Relaxed surfaces of ScN4Y4F2 (P-3m1)

Miller indices refer to the conventional cell with roughly a = 3.4 Å, c = 14.6 Å. A slab's termination, or an adsorbate's site, needn't be the most stable one. Unless it was free, the lattice is the bulk crystal's, which may come from another functional.

A (0001) slab (2 F, 4 N, 1 Sc and 4 Y atoms), relaxed in r2SCAN+rVV10:
11
Lattice="3.439 0 0 -1.7195 2.9783 0 0 0 28.4128" pbc="T T F"
F 0 1.986 7.609
Y 1.72 0.993 8.835
N 0 0 10.027
Y 0 1.986 11.623
N 1.72 0.993 12.931
Sc 0 0 14.206
N 0 1.986 15.482
Y 1.72 0.993 16.79
N 0 0 18.386
Y 0 1.986 19.578
F 1.72 0.993 20.804

A (01-13) slab (10 F, 20 N, 5 Sc and 20 Y atoms), relaxed in r2SCAN+rVV10:
55
Lattice="3.439 0 0 -1.7195 17.2044 0 0 0 27.1545" pbc="T T F"
F 1.72 7.977 6.851
Y 0 9.141 7.71
N 1.72 10.615 8.174
Y 0 12.52 8.384
N 1.72 14.053 8.64
Y 1.72 1.572 8.931
N 0 3.405 8.874
Y 1.72 4.877 8.871
F 0 6.552 8.859
Sc 0 15.669 8.95
N 1.72 17.183 8.956
F 0 8.91 9.919
Y 1.72 10.476 10.466
N 0 12.019 10.754
Y 1.72 13.878 10.974
N 0 15.564 11.071
N 1.72 1.585 11.248
N 1.72 5.121 11.156
Sc 1.72 17.166 11.226
Y 0 3.232 11.317
Y 0 6.667 11.348
F 1.72 8.254 11.631
F 1.72 10.496 12.777
Y 0 12.03 13.171
Y 0 15.435 13.434
N 1.72 13.567 13.451
N 1.72 17.129 13.481
Sc 1.72 1.547 13.577
N 0 3.169 13.674
Y 1.72 4.863 13.721
N 0 6.731 13.704
Y 1.72 8.268 13.983
F 0 9.802 14.377
F 0 12.043 15.524
Y 1.72 13.631 15.806
Y 1.72 17.066 15.837
N 1.72 1.508 15.907
Sc 0 3.132 15.929
N 0 15.177 15.999
N 1.72 4.734 16.083
Y 0 6.42 16.18
N 1.72 8.279 16.401
Y 0 9.822 16.689
F 1.72 11.388 17.235
Y 1.72 1.522 18.223
N 0 3.115 18.198
Sc 1.72 4.629 18.204
F 1.72 13.746 18.296
Y 0 15.421 18.284
N 1.72 16.893 18.28
N 0 6.245 18.514
Y 1.72 7.778 18.771
N 0 9.683 18.98
Y 1.72 11.157 19.444
F 0 12.321 20.303

A (01-11) slab (8 F, 16 N, 4 Sc and 16 Y atoms), relaxed in r2SCAN+rVV10:
44
Lattice="3.439 0 0 -1.7195 15.001 0 0 0 31.1835" pbc="T T F"
F 1.72 9.33 6.967
Y 0 10.267 8.018
N 1.72 11.398 9.045
Y 0 13.016 9.912
F 0 9.08 9.956
N 1.72 14.324 10.752
Y 1.72 10.312 11.041
Sc 1.72 0.675 11.605
N 0 11.573 11.958
N 0 2.092 12.185
Y 1.72 3.589 12.732
Y 1.72 13.202 12.801
F 1.72 9.094 13.038
N 0 5.316 13.398
N 0 14.753 13.517
Y 1.72 6.701 13.947
Sc 0 1.201 14.23
Y 0 10.556 14.156
F 0 8.133 14.717
N 1.72 2.704 14.875
N 1.72 11.895 14.958
Y 0 4.226 15.553
Y 0 13.732 15.631
N 1.72 6.062 16.226
N 0 0.252 16.308
F 0 9.825 16.467
Sc 1.72 1.755 16.954
Y 0 7.402 17.028
Y 1.72 11.257 17.237
N 0 3.204 17.667
N 0 12.641 17.786
F 1.72 8.863 18.146
Y 1.72 4.755 18.383
Y 1.72 14.368 18.451
N 1.72 0.865 18.999
N 0 6.384 19.225
Sc 0 2.282 19.578
Y 1.72 7.646 20.143
N 1.72 3.634 20.432
F 0 8.878 21.227
Y 0 4.941 21.272
N 1.72 6.559 22.138
Y 0 7.691 23.166
F 1.72 8.627 24.216

A (01-11) slab (12 F, 24 N, 6 Sc and 24 Y atoms), relaxed in r2SCAN+rVV10:
66
Lattice="3.439 0 0 -1.7195 15.001 0 0 0 37.0215" pbc="T T F"
F 1.72 9.398 6.94
Y 0 10.346 7.972
N 1.72 11.453 9.029
F 0 9.139 9.914
Y 0 13.07 9.905
N 1.72 14.346 10.77
Y 1.72 10.352 11.005
Sc 1.72 0.684 11.656
N 0 11.607 11.924
N 0 2.073 12.233
Y 1.72 3.549 12.782
Y 1.72 13.231 12.829
F 1.72 9.152 13.014
N 0 5.259 13.406
N 0 14.76 13.564
Y 1.72 6.638 13.906
Y 0 10.59 14.103
Sc 0 1.189 14.316
F 0 8.094 14.647
N 1.72 2.687 14.94
N 1.72 11.947 14.91
Y 0 4.169 15.614
Y 0 13.75 15.686
N 1.72 5.966 16.153
F 0 9.88 16.345
N 0 0.303 16.387
Y 0 7.321 16.895
Sc 1.72 1.763 17.109
Y 1.72 11.219 17.134
F 1.72 8.658 17.678
N 0 3.258 17.799
N 0 12.594 17.919
Y 1.72 4.778 18.488
Y 1.72 14.362 18.534
N 0 6.546 19.103
N 1.72 0.881 19.223
F 1.72 10.482 19.343
Sc 0 2.376 19.913
Y 1.72 7.921 19.887
Y 0 11.819 20.126
N 1.72 3.836 20.635
F 0 9.26 20.676
N 1.72 13.174 20.869
Y 0 5.39 21.335
Y 0 14.971 21.408
N 0 1.452 22.081
N 1.72 7.193 22.111
F 0 11.046 22.374
Sc 1.72 2.95 22.705
Y 0 8.55 22.918
Y 1.72 12.502 23.115
N 0 4.38 23.457
N 0 13.881 23.615
F 1.72 9.988 24.008
Y 0 0.59 24.24
Y 1.72 5.909 24.193
N 1.72 2.066 24.788
N 0 7.533 25.097
Sc 0 3.455 25.365
Y 1.72 8.788 26.016
N 1.72 4.794 26.251
Y 0 6.07 27.116
F 0 10.001 27.108
N 1.72 7.687 27.992
Y 0 8.794 29.049
F 1.72 9.742 30.081
